Relaxed structures from a DFT study of an O vacancy near the interface of Hf0.5Zr0.5O2/SiO2 on Si(001)

They can include metastable forms and reference structures, such as a clean host or a free molecule. Learned potentials proposed many of the starting structures, and made any amorphous part.

A periodic cell (H4Hf17O129Si122Zr16, charge +1, net moment 1 μB), relaxed in r2SCAN:
288
Lattice="10.8885 0 0 0 10.8885 0 1.0861 -0.355 38.0228" pbc="T T T"
O 2.827 2.751 0.111
O 8.28 8.146 0.114
Si 9.391 9.328 0.185
Si 3.994 3.886 0.276
Si 1.57 1.751 0.409
Si 1.911 7.109 0.377
Si 4.05 9.399 0.383
Si 7.174 7.015 0.482
Si 9.165 3.635 0.624
Si 7.481 1.889 0.657
Si 0.185 8.242 1.524
Si 2.805 0.079 1.601
Si 8.453 0.062 1.705
Si 5.625 2.853 1.691
Si 2.974 5.509 1.683
Si 5.593 8.231 1.716
Si 0.089 2.8 1.843
Si 8.28 5.441 1.794
Si 4.238 1.413 2.978
Si 9.747 6.864 2.986
Si 1.494 9.589 2.996
Si 7.002 9.606 3.031
Si 1.538 4.198 3.061
Si 4.302 6.838 3.103
Si 9.768 1.331 3.184
Si 6.896 4.171 3.173
Si 5.605 0.066 4.376
Si 8.325 2.749 4.428
Si 2.9 2.78 4.377
Si 0.188 5.541 4.42
Si 2.88 8.229 4.369
Si 8.37 8.215 4.371
Si 0.234 0 4.502
Si 5.608 5.526 4.538
Si 1.584 1.42 5.797
Si 6.96 1.403 5.775
Si 4.228 4.121 5.801
Si 9.711 4.138 5.763
Si 1.544 6.885 5.774
Si 7.028 6.886 5.81
Si 9.71 9.543 5.795
Si 4.258 9.58 5.754
Si 8.34 0.041 7.115
Si 5.618 2.769 7.136
Si 11.079 2.778 7.133
Si 2.886 5.512 7.133
Si 5.635 8.238 7.142
Si 2.932 0.058 7.159
Si 8.369 5.491 7.159
Si 11.072 8.199 7.16
Si 4.299 1.416 8.526
Si 9.697 1.404 8.478
Si 6.982 4.12 8.499
Si 1.543 4.157 8.497
Si 4.274 6.847 8.493
Si 9.726 6.845 8.537
Si 1.552 9.566 8.5
Si 7.008 9.589 8.509
Si 11.04 0.019 9.831
Si 2.939 2.822 9.839
Si 5.678 0.064 9.879
Si 8.332 2.747 9.858
Si 5.632 5.484 9.864
Si 11.081 5.483 9.892
Si 2.934 8.217 9.861
Si 8.351 8.215 9.881
Si 1.549 1.415 11.078
Si 9.672 4.119 11.207
Si 6.977 6.849 11.23
Si 1.572 6.857 11.228
Si 4.342 9.567 11.206
Si 7.016 1.396 11.297
Si 4.305 4.14 11.278
Si 9.692 9.574 11.273
Si 2.954 0.118 12.407
Si 11.052 2.689 12.445
Si 2.955 5.549 12.614
Si 8.329 5.495 12.588
Si 5.673 8.213 12.645
Si 11.098 8.212 12.589
Si 8.321 -0.002 12.709
Si 5.668 2.765 12.668
Si 1.525 4.071 13.725
Si 1.662 9.64 13.759
Si 4.272 1.339 13.935
Si 9.782 1.355 13.945
Si 9.727 6.848 13.944
Si 7.009 4.149 14.047
Si 4.251 6.941 14.063
Si 6.998 9.514 14.172
Si 2.627 2.546 15.076
Si 10.935 5.215 15.085
Si 0.559 0.217 15.186
Si 8.728 2.998 15.21
Si 3.277 8.797 15.226
Si 5.851 5.792 15.334
Si 5.086 10.431 15.251
Si 8.241 7.877 15.481
O 1.565 1.428 15.631
O 9.841 4.119 15.699
O 7.055 6.8 15.782
H 0.84 5.847 16.162
O 3.086 3.356 16.411
O 8.184 2.219 16.543
O 11.208 10.278 16.588
H 5.353 -0.018 16.652
O 2.487 8.662 16.691
O 5.133 5.428 16.752
O 8.914 8.119 16.973
Si 1.294 9.38 17.547
O 6.493 3.57 17.948
Si 7.881 2.741 18.044
Si 2.615 3.402 17.958
O 10.047 5.936 18.001
O 1.088 3.993 18.067
Si 5.329 4.672 18.156
Si 9.798 7.526 18.208
O 11.232 8.272 18.246
O 9.25 3.496 18.531
O 2.703 1.916 18.567
Si 10.529 4.517 18.64
O 3.84 4.229 18.66
O 1.998 10.27 18.703
O 7.493 1.527 19.014
O 5.955 5.601 19.333
Si 2.105 0.774 19.522
O 9.027 7.749 19.652
O 0.604 1.285 19.904
O 6.697 10.095 20.016
O 10.787 4.77 20.214
Si 7.572 0.563 20.293
O 9.166 0.252 20.473
Si 6.428 5.21 20.832
O 2.981 0.6 20.87
Si 10.436 1.027 21.071
O 7.886 4.577 21.098
Si 9.251 8.007 21.242
Hf 6.055 8.804 21.335
O 5.361 4.152 21.485
O 6.413 6.675 21.553
O 10.444 8.957 21.578
O 7.127 1.221 21.695
O 3.334 5.751 21.723
Zr 9.792 4.479 21.829
O 10.083 2.41 21.92
O 4.211 8.232 21.984
O 9.398 6.609 22.115
O 7.914 8.594 22.073
O 2.921 3.141 22.204
Si 3.968 4.356 22.243
O 1.613 7.666 22.21
O 11.106 0.283 22.354
Si 3.082 7.166 22.442
O 5.479 10.258 22.629
Hf 3.201 1.034 22.777
O 11.374 4.799 23.183
Zr 0.746 9.22 23.15
O 2.643 9.974 23.318
Zr 7.647 6.625 23.379
Hf 6.649 0.836 23.583
O 4.946 1.905 23.626
O 1.665 1.805 23.772
O 3.917 4.574 23.906
O 6.533 4.992 23.895
Hf 10.499 1.544 23.96
O 8.928 4.853 23.979
O 8.477 1.955 24.051
O 3.395 7.172 24.12
O 5.938 7.584 24.141
Hf 1.919 3.813 24.208
Zr 4.496 9.181 24.182
O 11.536 7.813 24.738
Zr 10.495 5.998 24.797
O 10.694 10.622 24.77
O 8.787 7.431 24.858
O 6.31 10.123 24.956
Zr 7.589 3.594 25.091
Hf 5.103 5.899 25.061
O 3.78 0.286 25.167
O 11.055 3.067 25.292
O 1.456 5.448 25.532
O 6.645 1.656 25.593
Zr 4.6 2.169 25.785
O 2.767 2.997 25.952
O 5.656 3.997 26.011
Hf 2.217 7.29 26.07
O 3.778 8.728 26.114
O 6.759 6.252 26.424
O 3.835 6.003 26.605
O 8.704 9.719 26.568
O 9.821 5.949 26.689
Hf 10.602 10.434 26.81
Zr 6.899 10.587 26.832
O 1.538 0.758 26.92
Hf 8.364 7.556 26.859
O 1.332 9.095 26.945
O 8.059 3.723 27.014
Zr 3.102 10.43 27.009
O 9.999 1.454 27.09
Hf 0.995 2.698 27.181
O 4.799 0.842 27.438
O 6.693 8.751 27.752
Zr 6.55 4.883 27.983
O 1.949 6.849 28.116
O 9.999 7.869 28.142
O 7.368 1.091 28.241
O 10.461 3.88 28.27
O 2.304 3.727 28.392
Hf 8.954 2.464 28.463
O 4.954 3.618 28.532
Zr 3.402 5.449 28.582
O 8.056 6.165 28.697
Hf 9.988 5.8 28.827
O 10.645 10.303 28.901
O 5.274 6.338 29.015
Zr 0.862 8.485 29.028
O 2.782 9.712 29.037
Zr 5.678 1.831 29.258
O 0.95 1.82 29.409
O 7.344 3.382 29.504
Hf 5.849 8.243 29.518
O 5.539 10.403 29.784
O 3.796 1.436 29.962
O 11.148 6.839 30.186
Hf 2.397 2.883 30.258
O 9.294 1.798 30.361
O 2.9 5.038 30.482
Zr 10.937 0.441 30.646
Hf 3.727 10.318 30.625
O 9.569 4.561 30.807
O 11.738 9.285 30.964
O 4.59 8.443 31.122
O 5.874 2.414 31.342
Zr 7.947 3.099 31.506
O 2.016 0.791 31.647
O 1.066 3.533 31.735
Si 10.603 4.377 32.016
O 7.055 4.815 32.147
Hf 11.222 7.709 32.103
O 3.518 3.275 32.151
O 9.211 7.461 32.169
O 2.392 7.147 32.331
O 10.032 0.177 32.441
Si 4.851 2.502 32.599
Zr 2.53 5.065 32.56
O 7.78 1.481 32.697
O 11.285 5.676 32.684
O 3.168 9.771 32.808
O 4.286 1.019 32.985
O 4.72 5.914 33.039
O 7.891 9.617 33.005
Si 2.743 0.425 33.068
O 6.699 7.4 33.126
Hf 4.006 7.908 33.079
Si 8.617 0.199 33.189
O 9.751 3.528 33.162
Si 6.345 5.752 33.211
Si 8.194 8.068 33.209
O 10.957 8.782 33.834
O 5.432 3.277 33.915
O 1.904 0.789 34.368
O 2.384 5.2 34.533
O 7.087 5.482 34.651
O 8.55 0.251 34.818
Si 9.988 3.492 34.825
O 8.901 7.53 34.851
O 3.261 7.641 34.919
O 11.492 2.897 35.164
O 9.687 5.035 35.282
Si 10.627 8.228 35.277
O 3.479 2.528 35.392
O 8.714 2.724 35.435
Si 1.945 1.951 35.514
Si 5.107 2.791 35.459
Si 8.373 5.963 35.486
Si 2.274 6.481 35.508
O 6.218 1.581 35.598
O 11.597 6.998 35.61
Si 7.845 1.375 35.732
O 10.603 9.236 36.544
O 5.42 3.821 36.684
O 1.848 1.262 36.975
O 2.594 5.993 37.014
O 7.883 6.097 36.996
O 8.118 0.912 37.232
H 5.777 9.613 37.187
H 10.69 3.679 37.292
O 4.063 7.899 37.914

A periodic cell (H4Hf17O129Si122Zr16, charge +1, net moment 1 μB), relaxed in r2SCAN:
288
Lattice="10.8885 0 0 0 10.8885 0 1.0861 -0.355 38.0228" pbc="T T T"
O 2.827 2.741 0.109
O 8.28 8.14 0.112
Si 9.392 9.32 0.183
Si 3.992 3.878 0.277
Si 1.571 1.741 0.408
Si 1.911 7.1 0.372
Si 4.05 9.39 0.38
Si 7.178 7.005 0.482
Si 9.168 3.628 0.622
Si 7.484 1.882 0.655
Si 0.187 8.234 1.522
Si 2.807 0.071 1.6
Si 8.455 0.055 1.704
Si 5.627 2.847 1.688
Si 2.974 5.503 1.683
Si 5.595 8.223 1.712
Si 0.091 2.794 1.841
Si 8.284 5.434 1.795
Si 4.24 1.407 2.978
Si 9.75 6.858 2.986
Si 1.495 9.582 2.996
Si 7.003 9.599 3.028
Si 1.539 4.192 3.061
Si 4.304 6.832 3.102
Si 9.769 1.325 3.184
Si 6.898 4.164 3.172
Si 5.608 0.061 4.376
Si 8.328 2.744 4.429
Si 2.903 2.775 4.377
Si 0.191 5.537 4.421
Si 2.883 8.224 4.37
Si 8.372 8.211 4.37
Si 0.237 -0.004 4.502
Si 5.611 5.521 4.537
Si 1.586 1.417 5.798
Si 6.963 1.399 5.776
Si 4.23 4.117 5.801
Si 9.713 4.134 5.764
Si 1.547 6.881 5.776
Si 7.03 6.882 5.81
Si 9.712 9.539 5.796
Si 4.261 9.577 5.755
Si 8.343 0.038 7.117
Si 5.621 2.767 7.137
Si 11.082 2.776 7.135
Si 2.89 5.509 7.135
Si 5.639 8.236 7.143
Si 2.936 0.056 7.16
Si 8.373 5.489 7.16
Si 11.075 8.197 7.161
Si 4.302 1.416 8.528
Si 9.701 1.402 8.479
Si 6.986 4.118 8.501
Si 1.546 4.155 8.501
Si 4.278 6.845 8.495
Si 9.729 6.843 8.54
Si 1.555 9.565 8.501
Si 7.011 9.587 8.512
Si 11.045 0.019 9.833
Si 2.943 2.822 9.844
Si 5.682 0.066 9.881
Si 8.337 2.746 9.861
Si 5.637 5.484 9.866
Si 11.085 5.483 9.896
Si 2.938 8.217 9.862
Si 8.355 8.214 9.885
Si 1.552 1.415 11.084
Si 9.677 4.118 11.211
Si 6.981 6.848 11.234
Si 1.576 6.859 11.23
Si 4.344 9.57 11.208
Si 7.021 1.398 11.3
Si 4.31 4.142 11.283
Si 9.698 9.575 11.276
Si 2.957 0.118 12.414
Si 11.058 2.691 12.452
Si 8.331 5.493 12.594
Si 2.961 5.554 12.618
Si 5.677 8.219 12.644
Si 11.105 8.214 12.593
Si 8.328 0.001 12.712
Si 5.675 2.769 12.672
Si 1.533 4.075 13.73
Si 1.665 9.643 13.771
Si 4.279 1.342 13.936
Si 9.732 6.848 13.944
Si 9.787 1.357 13.953
Si 7.013 4.15 14.059
Si 4.255 6.954 14.063
Si 7.005 9.517 14.171
Si 2.637 2.551 15.082
Si 10.94 5.218 15.087
Si 0.565 0.223 15.197
Si 8.734 2.998 15.223
Si 3.284 8.809 15.24
Si 5.854 5.806 15.333
Si 5.097 10.437 15.254
Si 8.25 7.882 15.479
O 1.572 1.436 15.633
O 9.848 4.122 15.704
O 7.065 6.805 15.786
H 0.847 5.854 16.161
O 3.1 3.351 16.422
O 8.206 2.219 16.562
O 11.222 10.298 16.608
H 5.367 -0.01 16.653
O 5.114 5.461 16.745
O 2.506 8.691 16.712
O 8.93 8.133 16.966
Si 1.309 9.405 17.57
O 6.513 3.621 17.902
Si 7.885 2.773 18.049
Si 2.627 3.41 17.968
O 10.062 5.955 17.999
O 1.1 4.005 18.068
Si 5.335 4.701 18.143
Si 9.81 7.545 18.206
O 11.245 8.29 18.255
O 9.258 3.519 18.539
O 2.715 1.932 18.597
Si 10.543 4.537 18.64
O 3.855 4.244 18.66
O 2.005 10.291 18.737
O 7.456 1.597 19.049
O 5.966 5.629 19.316
Si 2.115 0.796 19.559
O 9.03 7.772 19.645
O 0.612 1.312 19.926
O 6.684 10.146 20.026
O 10.803 4.795 20.212
Si 7.557 0.615 20.314
O 9.155 0.305 20.459
Si 6.427 5.258 20.823
O 2.983 0.629 20.914
Si 10.424 1.064 21.076
O 7.887 4.632 21.103
Si 9.255 8.044 21.231
Hf 6.049 8.859 21.348
O 5.354 4.202 21.47
O 6.405 6.731 21.528
O 10.447 9 21.557
O 7.124 1.248 21.728
O 3.321 5.796 21.689
Zr 9.8 4.517 21.823
O 10.071 2.447 21.928
O 4.205 8.278 21.979
O 9.41 6.651 22.112
O 7.919 8.632 22.065
O 2.927 3.176 22.213
Si 3.96 4.406 22.226
O 1.613 7.723 22.187
O 11.069 0.313 22.367
Si 3.075 7.207 22.42
O 5.433 10.323 22.636
Hf 3.238 1.084 22.823
Zr 0.74 9.259 23.141
O 11.378 4.821 23.188
Zr 7.649 6.668 23.355
O 2.636 10.019 23.364
Hf 6.608 0.879 23.617
O 4.952 1.975 23.678
O 1.655 1.831 23.77
O 6.532 5.05 23.849
O 3.9 4.653 23.879
Hf 10.488 1.578 23.964
O 8.926 4.869 23.965
O 8.455 1.985 24.065
O 3.379 7.212 24.102
O 5.932 7.625 24.118
Hf 1.94 3.829 24.209
Zr 4.485 9.218 24.183
O 11.524 7.823 24.713
Zr 10.486 6.002 24.799
O 10.683 10.651 24.772
O 8.778 7.429 24.863
O 6.318 10.128 24.946
Zr 7.576 3.625 25.046
Hf 5.096 5.941 25.027
O 3.805 0.343 25.229
O 11.057 3.094 25.297
O 1.451 5.466 25.537
O 6.632 1.659 25.654
O 2.778 3.015 25.947
O 5.667 4.049 25.92
Zr 4.642 2.209 26.027
Hf 2.198 7.31 26.032
O 3.767 8.727 26.104
O 6.747 6.244 26.413
O 3.826 6.011 26.593
O 8.706 9.686 26.58
O 9.818 5.954 26.698
Hf 10.584 10.448 26.801
Zr 6.877 10.554 26.833
O 1.543 0.767 26.935
Hf 8.35 7.539 26.865
O 1.298 9.09 26.939
O 8.055 3.709 26.986
Zr 3.091 10.41 27.01
O 10.008 1.471 27.079
Hf 0.998 2.703 27.169
O 4.869 0.642 27.502
O 6.674 8.711 27.767
Zr 6.516 4.812 27.911
O 1.911 6.862 28.099
O 5.04 3.262 28.192
O 9.95 7.848 28.195
O 7.434 1.013 28.26
O 10.465 3.88 28.274
O 2.343 3.708 28.391
Hf 8.949 2.462 28.452
Zr 3.309 5.491 28.552
O 8.01 6.116 28.683
Hf 9.95 5.787 28.845
O 10.629 10.308 28.899
O 5.239 6.211 29.001
Zr 11.709 8.487 29.03
O 2.768 9.674 29.038
Zr 5.735 1.684 29.289
O 0.956 1.814 29.413
O 7.312 3.345 29.495
Hf 5.832 8.137 29.51
O 5.563 10.333 29.846
O 3.807 1.387 29.961
O 11.154 6.814 30.189
Hf 2.417 2.846 30.262
O 9.298 1.808 30.357
O 2.954 4.99 30.476
Zr 10.93 0.441 30.646
Hf 3.723 10.268 30.623
O 9.55 4.558 30.805
O 11.711 9.274 30.966
O 4.561 8.362 31.095
O 5.853 2.416 31.341
Zr 7.932 3.091 31.497
O 2.019 0.771 31.649
O 1.06 3.529 31.707
Si 10.593 4.36 32.006
O 7.056 4.807 32.147
Hf 11.216 7.688 32.103
O 3.492 3.234 32.18
O 9.204 7.438 32.167
O 2.382 7.122 32.329
O 10.026 0.178 32.441
Si 4.844 2.483 32.611
Zr 2.518 5.041 32.552
O 7.761 1.46 32.675
O 11.275 5.654 32.684
O 3.182 9.747 32.789
O 4.297 0.995 33.001
O 4.719 5.89 33.043
O 7.893 9.6 32.997
Si 2.753 0.403 33.066
O 6.693 7.386 33.13
Hf 4.005 7.876 33.073
Si 8.606 0.188 33.181
O 9.751 3.503 33.152
Si 6.343 5.735 33.216
Si 8.191 8.05 33.209
O 10.952 8.767 33.83
O 5.432 3.265 33.919
O 1.914 0.759 34.37
O 2.381 5.182 34.525
O 7.089 5.465 34.654
O 8.534 0.241 34.809
Si 9.989 3.472 34.816
O 8.9 7.514 34.849
O 3.256 7.622 34.91
O 11.491 2.871 35.154
O 9.691 5.017 35.271
Si 10.626 8.214 35.274
O 3.477 2.514 35.392
O 8.712 2.711 35.428
Si 1.946 1.928 35.51
Si 5.103 2.781 35.463
Si 8.379 5.946 35.485
Si 2.27 6.463 35.502
O 6.214 1.572 35.606
O 11.594 6.982 35.604
Si 7.841 1.364 35.731
O 10.605 9.223 36.54
O 5.415 3.816 36.684
O 1.848 1.245 36.974
O 2.594 5.981 37.009
O 7.894 6.079 36.996
O 8.125 0.901 37.229
H 5.777 9.606 37.184
H 10.689 3.674 37.288
O 4.062 7.891 37.908

A periodic cell (H4Hf17O129Si122Zr16, charge +2), relaxed in r2SCAN:
288
Lattice="10.8885 0 0 0 10.8885 0 1.0861 -0.355 38.0228" pbc="T T T"
O 2.84 2.74 0.064
O 8.305 8.137 0.055
Si 9.409 9.325 0.181
Si 3.999 3.881 0.268
Si 1.945 7.122 0.349
Si 1.593 1.732 0.388
Si 4.083 9.409 0.373
Si 7.203 7.012 0.468
Si 9.181 3.622 0.606
Si 7.492 1.883 0.659
Si 0.209 8.237 1.506
Si 2.83 0.077 1.595
Si 8.467 0.055 1.701
Si 5.636 2.854 1.683
Si 2.985 5.51 1.666
Si 5.619 8.227 1.7
Si 0.111 2.791 1.818
Si 8.306 5.437 1.777
Si 4.254 1.415 2.975
Si 1.551 4.194 3.045
Si 9.769 6.861 2.974
Si 1.515 9.586 2.985
Si 7.019 9.599 3.026
Si 4.322 6.835 3.087
Si 9.789 1.328 3.171
Si 6.916 4.172 3.159
Si 5.623 0.065 4.369
Si 8.345 2.748 4.416
Si 2.916 2.782 4.369
Si 0.206 5.538 4.409
Si 2.901 8.226 4.358
Si 8.391 8.212 4.363
Si 0.254 -0.002 4.492
Si 5.627 5.526 4.527
Si 4.275 9.58 5.747
Si 1.601 1.421 5.789
Si 6.98 1.403 5.767
Si 4.246 4.122 5.793
Si 9.727 4.137 5.755
Si 1.563 6.883 5.765
Si 7.045 6.886 5.802
Si 9.729 9.542 5.788
Si 8.358 0.041 7.109
Si 0.207 2.779 7.127
Si 5.636 2.77 7.129
Si 2.904 5.512 7.127
Si 5.653 8.239 7.136
Si 2.949 0.06 7.152
Si 8.386 5.491 7.152
Si 11.091 8.199 7.153
Si 4.315 1.419 8.521
Si 9.714 1.405 8.473
Si 6.999 4.122 8.494
Si 1.56 4.158 8.493
Si 4.291 6.849 8.488
Si 9.742 6.847 8.532
Si 1.569 9.568 8.493
Si 7.024 9.591 8.506
Si 11.057 0.021 9.827
Si 2.956 2.824 9.838
Si 5.694 0.069 9.875
Si 8.349 2.749 9.854
Si 5.648 5.486 9.86
Si 11.097 5.486 9.889
Si 2.95 8.22 9.857
Si 8.368 8.216 9.88
Si 1.564 1.417 11.079
Si 9.688 4.122 11.205
Si 1.588 6.862 11.225
Si 6.992 6.851 11.229
Si 4.355 9.573 11.202
Si 7.032 1.401 11.295
Si 4.321 4.145 11.278
Si 9.71 9.578 11.271
Si 2.966 0.12 12.411
Si 11.069 2.694 12.447
Si 8.341 5.494 12.589
Si 2.97 5.555 12.614
Si 5.686 8.22 12.639
Si 11.115 8.216 12.589
Si 8.338 0.004 12.706
Si 5.685 2.771 12.668
Si 1.541 4.078 13.728
Si 1.674 9.644 13.769
Si 4.288 1.345 13.933
Si 9.796 1.362 13.949
Si 9.74 6.85 13.942
Si 7.023 4.152 14.057
Si 4.263 6.956 14.061
Si 7.012 9.522 14.164
Si 2.644 2.551 15.078
Si 10.946 5.219 15.087
Si 0.573 0.227 15.192
Si 8.746 3.002 15.223
Si 3.294 8.812 15.238
Si 5.105 10.441 15.25
Si 5.864 5.809 15.329
Si 8.253 7.887 15.47
O 1.582 1.437 15.639
O 9.858 4.124 15.721
O 7.072 6.809 15.792
H 0.85 5.855 16.165
O 3.102 3.35 16.425
O 8.217 2.22 16.569
O 11.226 10.304 16.608
H 5.376 -0.007 16.65
O 5.129 5.461 16.749
O 2.515 8.698 16.717
O 8.931 8.141 16.964
Si 1.313 9.408 17.562
O 6.498 3.595 17.915
Si 7.884 2.769 18.048
Si 2.624 3.415 17.964
O 10.059 5.963 18.013
O 1.095 4.006 18.076
Si 5.332 4.69 18.138
Si 9.813 7.556 18.196
O 11.247 8.297 18.261
O 2.706 1.943 18.614
O 9.244 3.531 18.559
Si 10.537 4.538 18.631
O 3.849 4.25 18.664
O 1.997 10.292 18.745
O 7.474 1.598 19.068
O 5.97 5.603 19.328
Si 2.1 0.799 19.554
O 9.033 7.784 19.647
O 0.594 1.312 19.934
O 6.671 10.154 20.045
O 10.796 4.788 20.216
Si 7.543 0.624 20.334
O 9.135 0.303 20.521
Si 6.403 5.236 20.837
O 2.959 0.635 20.925
Si 10.421 1.065 21.093
O 7.866 4.639 21.175
Si 9.24 8.044 21.229
Hf 6.027 8.843 21.33
O 5.324 4.186 21.49
O 6.359 6.712 21.545
O 10.41 9.012 21.601
O 7.086 1.253 21.749
O 3.293 5.794 21.702
Zr 9.806 4.529 21.821
O 10.071 2.448 21.959
O 4.183 8.278 22.009
O 9.401 6.65 22.114
O 7.888 8.605 22.061
O 2.881 3.184 22.239
Si 3.929 4.404 22.237
O 1.588 7.729 22.206
O 11.088 0.319 22.382
Si 3.049 7.205 22.43
O 5.456 10.276 22.661
Hf 3.188 1.09 22.823
O 11.357 4.862 23.227
Zr 0.715 9.256 23.161
Zr 7.63 6.648 23.326
O 2.62 10.023 23.396
Hf 6.578 0.853 23.628
O 4.918 1.943 23.681
O 1.625 1.84 23.809
O 3.876 4.651 23.895
O 6.516 5.042 23.867
Hf 10.461 1.57 23.968
O 8.907 4.864 23.994
O 8.424 1.961 24.079
O 3.35 7.2 24.118
O 5.919 7.607 24.143
Hf 1.91 3.834 24.225
Zr 4.468 9.2 24.188
O 11.485 7.793 24.738
O 10.633 10.638 24.789
Zr 10.444 5.977 24.858
O 8.749 7.426 24.866
Zr 7.561 3.603 25.027
Hf 5.078 5.939 25.034
O 6.271 10.107 25.011
O 3.771 0.359 25.279
O 11.003 3.11 25.297
O 1.391 5.449 25.615
O 6.589 1.637 25.675
O 5.66 4.039 25.916
Zr 4.597 2.183 26.041
O 2.74 3.023 25.963
Hf 2.171 7.312 26.034
O 3.732 8.727 26.113
O 6.708 6.263 26.494
O 3.8 6.005 26.592
O 8.627 9.687 26.648
O 9.667 5.974 26.782
Hf 8.31 7.568 26.833
Hf 10.531 10.46 26.818
Zr 6.778 10.576 26.898
O 1.497 0.766 26.956
O 8.044 3.729 26.978
O 1.253 9.089 26.961
Zr 3.05 10.4 27.035
O 9.975 1.487 27.087
Hf 0.941 2.701 27.162
O 4.85 0.607 27.541
Zr 6.447 4.692 27.861
O 6.583 8.677 27.955
O 4.968 3.265 28.146
O 1.867 6.85 28.089
O 7.417 1.081 28.218
O 10.415 3.938 28.3
O 9.872 7.853 28.264
O 2.274 3.656 28.397
Hf 8.942 2.48 28.479
Zr 3.204 5.414 28.501
Hf 9.847 5.82 28.942
O 10.622 10.305 28.901
O 5.165 6.098 28.966
O 7.815 6.312 28.976
Zr 11.69 8.478 29.026
O 2.912 9.594 29.032
Zr 5.739 1.708 29.348
O 0.872 1.825 29.427
O 7.296 3.402 29.475
Hf 6.225 7.604 29.546
O 3.77 1.389 29.936
O 5.75 -0.231 30.029
O 11.145 6.787 30.181
Hf 2.371 2.807 30.283
O 9.245 1.83 30.379
O 2.971 4.942 30.442
Hf 3.943 10.257 30.566
Zr 10.916 0.427 30.669
O 9.527 4.6 30.824
O 11.683 9.266 30.945
O 4.914 8.295 30.966
O 5.832 2.528 31.341
Zr 7.922 3.093 31.525
O 1.973 0.792 31.645
O 1.036 3.564 31.703
Si 10.576 4.39 32.023
O 7.084 4.869 32.087
O 9.19 7.496 32.117
Hf 11.224 7.703 32.109
O 3.447 3.223 32.204
O 2.439 7.138 32.22
O 9.974 0.174 32.428
Zr 2.516 5.05 32.522
Si 4.827 2.513 32.615
O 3.292 9.738 32.626
O 7.715 1.465 32.681
O 11.27 5.686 32.691
O 4.323 0.996 32.937
Si 2.789 0.379 32.998
O 4.748 5.87 32.996
Hf 4.082 7.852 32.981
O 7.861 9.594 33.011
O 9.733 3.517 33.148
O 6.711 7.373 33.123
Si 8.562 0.189 33.187
Si 6.369 5.718 33.216
Si 8.209 8.054 33.233
O 10.952 8.791 33.805
O 5.437 3.291 33.911
O 1.99 0.675 34.344
O 2.417 5.21 34.481
O 7.138 5.434 34.629
O 8.524 0.244 34.808
Si 10.014 3.451 34.82
O 8.926 7.502 34.818
O 3.327 7.636 34.803
O 11.515 2.812 35.091
O 3.488 2.498 35.346
O 9.737 5.007 35.266
Si 10.668 8.242 35.267
O 8.724 2.707 35.42
Si 1.975 1.87 35.474
Si 5.107 2.79 35.46
Si 8.415 5.926 35.481
Si 2.337 6.497 35.458
O 11.662 7.022 35.543
O 6.22 1.583 35.586
Si 7.841 1.369 35.74
O 10.636 9.243 36.524
O 5.417 3.831 36.667
O 1.876 1.21 36.943
O 2.66 6.025 36.957
O 7.912 6.075 36.977
O 8.123 0.904 37.23
H 5.811 9.629 37.178
H 10.693 3.643 37.258
O 4.091 7.917 37.884
